Relaxed crystal structures

Ga4SnSb2Se (I-42m), relaxed in HSEsol:
{"group": "I-42m", "cell": {"a": 6.004, "c": 12.023}, "sites": [["Ga", "8i", 0.2472, 0.2472, 0.3777], ["Sn", "2a", 0, 0, 0], ["Sb", "4d", 0, 0.5, 0.25], ["Se", "2b", 0, 0, 0.5]]}
